Relaxed point defects in LaNaSiSe4 (Ama2)

Each is one defect in a periodic cell, named by the atoms that it adds and removes. Nearby atoms may have rearranged, and its site needn't be the most stable one. Unless it was free, the lattice is the bulk crystal's, which may come from another functional.

One interstitial H atom (HLa8Na8Se32Si8, charge -1), loosely relaxed in r2SCAN+rVV10:
57
Lattice="0 -10.1236 -7.028 0 10.1236 -7.028 10.2078 0 -7.028" pbc="T T T"
Si 7.677 2.191 -17.738
Se 9.589 2.148 -16.522
Se 5.804 2.18 -16.451
Se 7.635 -4.422 -15.9
Se 7.644 -0.872 -15.385
Na 7.769 3.12 -14.448
Si 7.649 -2.862 -14.241
Si 7.662 7.26 -14.241
La 5.098 -0.025 -14.063
Se 5.75 -2.912 -12.988
Se 9.541 -2.904 -12.992
Se 4.444 2.849 -13.006
Se 5.769 7.223 -12.993
Se 9.561 7.212 -12.987
Se 7.655 -9.502 -12.359
Se 2.549 -0.631 -12.356
Se 7.653 0.62 -12.356
Se 7.675 -5.948 -11.869
Se 7.633 4.175 -11.872
Se 2.544 -4.093 -11.77
Na 7.664 -1.965 -10.934
Na 2.549 1.839 -10.897
Na 7.649 8.163 -10.936
Si 7.631 2.193 -10.711
La 5.1 -5.093 -10.566
Si 2.553 -2.124 -10.633
La 5.066 5.031 -10.609
La 10.201 5.026 -10.565
Se 5.721 2.148 -9.492
Se 4.433 7.887 -9.465
Se 0.631 -2.118 -9.436
Se 4.47 -2.117 -9.429
Se 9.504 2.177 -9.424
Se 2.551 4.233 -9.194
Se 2.547 -5.726 -8.858
Se 7.672 -4.424 -8.872
Se 2.551 -9.291 -8.383
Se 7.664 -0.873 -8.356
Se 2.548 0.994 -8.206
Na 2.547 -3.083 -7.468
Na 2.552 6.751 -7.48
Na 7.547 3.123 -7.419
Si 2.549 -7.31 -7.22
Si 2.551 3.248 -7.06
La 0.037 0.011 -7.045
La 5.062 0.013 -7.044
La 0.002 10.1 -7.034
H 2.546 4.648 -6.553
Se 0.655 -7.271 -5.979
Se 0.584 2.843 -5.893
Se 4.518 2.843 -5.891
Se 2.548 -0.647 -5.317
Se 2.551 -4.178 -4.949
Na 2.549 1.915 -3.936
Si 2.551 -2.246 -3.708
La 0.039 -5.091 -3.579
Se 0.668 -2.234 -2.438
